Relaxed surfaces of CsSc3Te4 (P-3m1)

Miller indices refer to the conventional cell with roughly a = 4.2 Å, c = 15.8 Å. A slab's termination, or an adsorbate's site, needn't be the most stable one. Unless it was free, the lattice is the bulk crystal's, which may come from another functional.

A (10-10) slab (3 Cs, 9 Sc and 12 Te atoms), relaxed in r2SCAN:
24
Lattice="4.2849 0 0 0 15.6249 0 0 0 26.2755" pbc="T T F"
Te 0 4.589 8.06
Te 0 14.002 8.276
Cs 2.142 7.626 8.759
Sc 2.142 3.483 9.562
Sc 2.142 15.523 9.634
Sc 2.142 12.417 9.662
Te 0 10.592 10.491
Te 0 1.672 10.715
Te 2.142 5.048 11.931
Te 2.142 13.931 12.051
Sc 0 0 13.138
Cs 0 7.812 13.138
Sc 0 12.159 13.09
Sc 0 3.466 13.185
Te 2.142 1.693 14.224
Te 2.142 10.576 14.344
Te 0 13.953 15.56
Te 0 5.033 15.784
Sc 2.142 0.102 16.641
Sc 2.142 3.208 16.614
Sc 2.142 12.142 16.713
Cs 2.142 7.999 17.517
Te 0 1.623 17.999
Te 0 11.036 18.216

A (10-12) slab (4 Cs, 12 Sc and 16 Te atoms), relaxed in r2SCAN with the first 10 atoms held:
32
Lattice="4.2849 0 0 0 17.2979 0 0 0 30.0884" pbc="T T F"
Cs 2.142 2.28 13.368
Sc 0 10.929 13.368
Te 2.142 15.919 14.369
Sc 0 13.964 14.81
Te 0 8.375 14.894
Te 2.142 11.891 15.195
Sc 2.142 6.303 15.279
Te 0 4.347 15.719
Cs 0 0.688 16.72
Sc 2.142 9.337 16.72
Te 0 11.58 8.262
Te 0 7.59 8.929
Sc 2.142 9.539 8.853
Cs 0 3.976 9.672
Sc 2.142 12.4 10.126
Te 0 0.154 10.815
Sc 2.142 15.658 11.548
Te 2.142 9.915 11.663
Sc 0 7.833 11.881
Te 0 13.509 11.856
Te 2.142 5.868 12.308
Te 0 14.399 17.78
Te 2.142 6.757 18.233
Sc 2.142 12.433 18.208
Te 0 10.352 18.425
Sc 0 4.608 18.54
Te 2.142 2.815 19.274
Sc 0 7.867 19.962
Cs 2.142 16.291 20.416
Sc 0 10.727 21.236
Te 2.142 12.677 21.16
Te 2.142 8.686 21.826

A (10-11) slab (6 Cs, 18 Sc and 24 Te atoms), relaxed in r2SCAN with the first 18 atoms held:
48
Lattice="8.5698 0 0 2.1424 16.0595 0 0 0 27.2112" pbc="T T F"
Cs 2.142 6.744 11.8
Cs 6.427 6.744 11.8
Te 4.285 13.023 12.02
Te 8.57 13.023 12.02
Sc 2.142 11.076 12.829
Sc 6.427 11.076 12.829
Te 2.142 3.374 13.543
Te 6.427 3.374 13.543
Sc 2.142 14.345 13.606
Sc 6.427 14.345 13.606
Te 4.285 9.256 13.668
Te 8.57 9.256 13.668
Sc 4.285 1.554 14.382
Sc 8.57 1.554 14.382
Te 4.285 15.667 15.191
Te 8.57 15.667 15.191
Cs 4.285 5.886 15.411
Cs 8.57 5.886 15.411
Cs 8.568 7.476 7.895
Te 2.145 13.894 8.393
Te 6.425 13.894 8.394
Sc 4.284 12.016 9.396
Sc 8.571 12.041 9.4
Te 4.285 4.075 9.77
Te 8.57 4.106 9.776
Te 2.131 10.114 9.936
Te 6.439 10.115 9.937
Sc 4.285 15.106 10.034
Sc 8.569 15.113 10.035
Sc 2.159 2.524 10.841
Sc 6.41 2.524 10.841
Te 4.284 0.467 11.567
Te 8.571 0.477 11.559
Te 2.143 12.163 15.644
Te 6.426 12.152 15.652
Sc 4.268 10.106 16.37
Sc 8.587 10.106 16.37
Sc 4.284 13.583 17.177
Sc 8.57 13.576 17.177
Te 4.296 2.516 17.275
Te 8.558 2.515 17.275
Te 6.427 8.524 17.435
Te 2.142 8.554 17.441
Sc 2.143 0.613 17.816
Sc 6.426 0.588 17.811
Te 2.145 14.795 18.817
Te 6.425 14.796 18.819
Cs 6.429 5.154 19.316

A (31-43) slab (11 Cs, 33 Sc and 44 Te atoms), relaxed in r2SCAN with the first 35 atoms held:
88
Lattice="15.4494 0 0 -2.971 15.927 0 0 0 28.4637" pbc="T T F"
Te -0.594 12.444 12.229
Sc 5.942 14.131 12.212
Te 12.478 15.819 12.196
Te 6.536 3.18 12.496
Sc 1.783 10.636 12.571
Cs 13.073 6.068 12.717
Sc 8.913 1.5 12.864
Te 4.159 8.956 12.938
Te 10.696 12.244 13.238
Sc 1.783 13.932 13.222
Te 8.319 15.62 13.206
Te 2.377 2.981 13.506
Sc 13.073 10.436 13.581
Cs 8.913 5.869 13.727
Sc 4.754 1.301 13.873
Te 0 8.756 13.948
Te 6.536 12.045 14.248
Sc -2.377 13.732 14.232
Te 4.159 15.42 14.216
Te 13.667 2.781 14.516
Sc 8.913 10.237 14.59
Cs 4.754 5.669 14.737
Sc 0.594 1.101 14.883
Te 11.29 8.557 14.958
Sc 8.913 13.533 15.242
Te 0 15.22 15.225
Te 2.377 11.845 15.258
Te 9.507 2.582 15.525
Sc 4.754 10.037 15.6
Cs 0.594 5.47 15.746
Sc 11.884 0.902 15.893
Te 7.13 8.357 15.967
Te 11.29 15.021 16.235
Te -1.783 11.646 16.267
Sc 4.754 13.333 16.251
Te 0.573 13.201 8.187
Cs 11.481 0.974 8.354
Te 5.16 10.109 8.693
Sc 2.697 11.327 9.007
Te 3.638 3.331 9.098
Te 11.806 13.084 9.17
Sc 2.726 14.588 9.572
Sc -1.271 11.325 9.742
Cs 6.06 6.626 9.779
Te 0.918 9.466 9.976
Te 8.087 0.223 10.07
Te 14.746 3.142 10.087
Sc 5.717 1.855 10.218
Te 7.818 12.921 10.206
Sc -1.242 14.418 10.215
Sc 10.119 11.112 10.728
Sc 1.754 1.957 10.876
Te 12.398 9.38 10.878
Cs 1.737 6.063 10.971
Te 3.945 0.012 11.343
Sc 10.147 14.262 11.31
Te 10.7 3.222 11.374
Sc 5.983 10.796 11.371
Te 3.58 12.598 11.39
Te 8.311 9.148 11.842
Sc 13.085 1.782 11.967
Sc 0.602 9.761 16.525
Te 5.341 2.412 16.628
Sc 7.665 0.743 17.092
Te 2.957 8.244 17.089
Te 9.684 11.518 17.111
Te 7.111 14.873 17.071
Sc 0.571 13.203 17.192
Cs 11.82 5.445 17.361
Sc 11.875 9.619 17.554
Sc 3.561 0.408 17.738
Te 1.285 2.212 17.665
Sc 11.915 13.035 18.171
Te 2.895 14.585 18.245
Sc 7.903 9.703 18.259
Te -1.13 8.339 18.433
Te 5.538 11.31 18.354
Te 12.743 2.088 18.528
Cs 7.724 4.881 18.504
Sc 14.918 0.218 18.731
Sc 7.925 12.861 18.884
Te -1.158 14.362 19.313
Sc 10.957 0.196 19.46
Te 10.038 8.274 19.468
Cs 1.554 6.019 19.698
Te 8.515 1.458 19.778
Te 10.131 14.217 20.276
Cs 12.586 10.614 21.311

A (10-13) slab (8 Cs, 24 Sc and 32 Te atoms), relaxed in r2SCAN with the first 30 atoms held:
64
Lattice="8.5698 0 0 2.1424 19.1851 0 0 0 28.4688" pbc="T T F"
Sc 2.142 12.142 12.285
Sc 6.427 12.142 12.285
Te 4.285 14.25 12.268
Te 8.57 14.25 12.268
Te 4.285 10.14 12.377
Te 8.57 10.14 12.377
Cs 4.285 6.363 12.723
Cs 8.57 6.363 12.723
Te 4.285 2.585 13.069
Te 8.57 2.585 13.069
Sc 2.142 0.583 13.162
Sc 6.427 0.583 13.162
Te 2.142 17.66 13.179
Te 6.427 17.66 13.179
Sc 2.142 14.879 14.234
Sc 6.427 14.879 14.234
Sc 4.285 9.989 15.307
Sc 8.57 9.989 15.307
Te 2.142 12.097 15.29
Te 6.427 12.097 15.29
Te 2.142 7.987 15.399
Te 6.427 7.987 15.399
Cs 2.142 4.209 15.745
Cs 6.427 4.209 15.745
Te 2.142 0.432 16.092
Te 6.427 0.432 16.092
Te 4.285 15.507 16.201
Te 8.57 15.507 16.201
Sc 2.142 17.615 16.184
Sc 6.427 17.615 16.184
Sc 2.14 19.048 8.793
Te 2.142 16.298 9.169
Te 6.427 16.32 9.185
Te 6.427 12.236 9.265
Te 2.142 12.391 9.272
Cs 6.426 8.609 9.513
Cs 2.144 8.743 9.453
Sc 4.39 14.233 9.471
Sc 8.465 14.233 9.471
Te 6.424 4.735 9.849
Te 2.146 4.758 9.85
Te 2.25 0.689 10.15
Te 6.319 0.689 10.152
Sc 8.576 2.793 10.259
Sc 4.278 2.908 10.295
Sc 4.293 17.055 11.161
Sc 8.561 17.054 11.162
Sc 4.276 12.703 17.308
Sc 8.579 12.703 17.307
Sc 2.15 7.664 18.174
Sc 6.421 7.779 18.21
Te 4.177 9.883 18.319
Te 8.678 9.883 18.317
Te 4.281 5.814 18.619
Te 8.573 5.837 18.62
Cs 4.283 1.829 19.016
Cs 8.571 1.963 18.956
Sc 4.179 15.524 18.998
Sc 8.675 15.524 18.998
Te 6.427 17.366 19.197
Te 2.142 17.521 19.203
Te 2.143 13.438 19.284
Te 6.427 13.459 19.3
Sc 6.43 10.71 19.676

A (11-20) slab (5 Cs, 15 Sc and 20 Te atoms), relaxed in r2SCAN:
40
Lattice="7.4217 0 0 0 15.6249 0 0 0 24.9498" pbc="T T F"
Cs 0 7.812 7.432
Te 5.113 4.772 7.958
Te 2.308 10.853 7.958
Te 2.28 1.659 8.166
Te 5.142 13.966 8.166
Sc 0 0 8.722
Sc 7.399 3.34 8.693
Sc 0.022 12.285 8.693
Cs 3.711 7.812 9.929
Sc 3.711 0 10.225
Sc 3.681 3.435 10.162
Sc 3.741 12.19 10.162
Te 1.295 5.119 10.349
Te 6.127 10.506 10.349
Te 6.072 1.689 10.526
Te 1.35 13.936 10.526
Sc 0 0 12.475
Te 2.461 1.713 12.475
Sc 7.411 3.489 12.475
Te 4.872 4.955 12.475
Cs 0 7.812 12.475
Te 2.55 10.67 12.475
Sc 0.011 12.136 12.475
Te 4.961 13.912 12.475
Te 6.072 1.689 14.424
Te 1.35 13.936 14.424
Te 1.295 5.119 14.601
Te 6.127 10.506 14.601
Sc 3.711 0 14.725
Sc 3.681 3.435 14.788
Sc 3.741 12.19 14.788
Cs 3.711 7.812 15.021
Sc 0 0 16.227
Sc 7.399 3.34 16.257
Sc 0.022 12.285 16.257
Te 2.28 1.659 16.784
Te 5.142 13.966 16.784
Te 5.113 4.772 16.992
Te 2.308 10.853 16.992
Cs 0 7.812 17.518

A (10-13) slab (4 Cs, 12 Sc and 16 Te atoms), relaxed in r2SCAN with the first 9 atoms held:
32
Lattice="4.2849 0 0 2.1424 19.1851 0 0 0 29.3792" pbc="T T F"
Sc 4.285 8.419 13.179
Te 4.285 5.637 14.234
Te 4.285 1.527 14.344
Sc 2.142 3.529 14.251
Cs 2.142 16.935 14.69
Te 2.142 13.157 15.036
Te 2.142 9.047 15.145
Sc 4.285 11.155 15.128
Sc 2.142 6.266 16.201
Cs 4.285 2.572 8.244
Te 4.285 6.085 8.199
Te 4.285 10.104 8.256
Sc 2.142 8.001 8.474
Sc 2.142 10.527 10.247
Te 2.142 3.666 11.228
Sc 4.285 5.7 11.173
Te 2.142 7.78 11.303
Cs 4.285 19.101 11.634
Te 4.285 15.273 11.793
Te 4.285 11.233 12.158
Sc 2.142 13.398 12.212
Sc 4.285 1.292 17.175
Te 2.142 3.457 17.232
Te 4.285 18.579 17.561
Cs 4.285 14.643 18.032
Te 4.285 6.966 18.053
Te 4.285 11.013 18.059
Sc 2.142 9.098 18.237
Sc 4.285 4.256 19.127
Sc 4.285 6.908 20.891
Te 2.142 4.759 21.091
Te 2.142 8.812 21.106
